Relaxed surfaces of Zr4N8Sc3Cs (P3m1)

Miller indices refer to the conventional cell with roughly a = 3.2 Å, c = 22.7 Å. A slab's termination, or an adsorbate's site, needn't be the most stable one. Unless it was free, the lattice is the bulk crystal's, which may come from another functional.

A (0001) slab (2 Cs, 16 N, 6 Sc and 8 Zr atoms), relaxed in r2SCAN+rVV10 with the first 22 atoms held:
32
Lattice="3.2495 0 0 0 5.6284 0 0 0 39.1145" pbc="T T F"
N 1.625 0.938 13.028
N 0 3.752 13.028
Sc 0 1.876 14.309
Sc 1.625 4.69 14.309
N 0 0 15.584
N 1.625 2.814 15.584
Sc 1.625 0.938 16.869
Sc 0 3.752 16.869
N 0 1.876 18.137
N 1.625 4.69 18.137
Zr 0 0 19.511
Zr 1.625 2.814 19.511
N 0 1.876 20.909
N 1.625 4.69 20.909
Zr 1.625 0.938 22.099
Zr 0 3.752 22.099
N 0 0 23.453
N 1.625 2.814 23.453
Sc 0 1.876 24.762
Sc 1.625 4.69 24.762
N 1.625 0.938 26.006
N 0 3.752 26.006
Cs 1.625 0.831 8.389
N 0 1.851 10.589
N 1.625 4.714 10.635
Zr 1.625 2.825 11.533
Zr 0 5.615 11.618
Zr 1.625 2.803 27.447
Zr 0 0.01 27.524
N 0 1.898 28.405
N 1.625 4.667 28.451
Cs 0 3.659 30.725

A (10-10) slab (4 Cs, 32 N, 12 Sc and 16 Zr atoms), relaxed in r2SCAN+rVV10 with the first 40 atoms held:
64
Lattice="3.2495 0 0 0 22.7345 0 0 0 32.327" pbc="T T F"
Zr 1.625 2.588 12.88
N 1.625 6.495 12.88
N 1.625 16.252 12.88
Sc 1.625 20.093 12.88
Zr 0 0 13.818
N 0 3.943 13.818
Zr 0 7.957 13.818
Zr 0 14.82 13.818
N 0 18.808 13.818
N 1.625 1.399 14.756
Sc 1.625 5.252 14.756
N 1.625 8.926 14.756
N 1.625 13.825 14.756
Sc 1.625 17.532 14.756
N 1.625 21.361 14.756
Zr 0 2.588 15.694
N 0 6.495 15.694
Cs 0 11.414 15.694
N 0 16.252 15.694
Sc 0 20.093 15.694
Zr 1.625 0 16.633
N 1.625 3.943 16.633
Zr 1.625 7.957 16.633
Zr 1.625 14.82 16.633
N 1.625 18.808 16.633
N 0 1.399 17.571
Sc 0 5.252 17.571
N 0 8.926 17.571
N 0 13.825 17.571
Sc 0 17.532 17.571
N 0 21.361 17.571
Zr 1.625 2.588 18.509
N 1.625 6.495 18.509
Cs 1.625 11.414 18.509
N 1.625 16.252 18.509
Sc 1.625 20.093 18.509
N 0 3.943 19.447
Zr 0 7.957 19.447
Zr 0 14.82 19.447
N 0 18.808 19.447
Zr 0 22.689 8.503
N 1.625 1.402 9.128
N 1.625 21.327 9.222
Zr 0 2.577 10.164
Sc 0 20.074 10.221
N 1.625 3.919 11.057
N 1.625 18.808 11.11
Zr 1.625 22.714 11.064
N 0 1.405 11.93
Sc 0 17.569 12.044
N 0 21.333 11.971
Sc 0 5.204 12.052
Sc 1.625 5.317 20.335
Sc 1.625 17.505 20.298
N 1.625 8.933 20.375
N 1.625 13.865 20.433
N 0 6.425 21.144
N 0 16.32 21.174
Cs 0 11.3 21.844
Zr 1.625 14.925 22.231
Zr 1.625 7.928 22.272
N 0 8.727 23.136
N 0 14.182 23.317
Cs 1.625 12.914 25.239
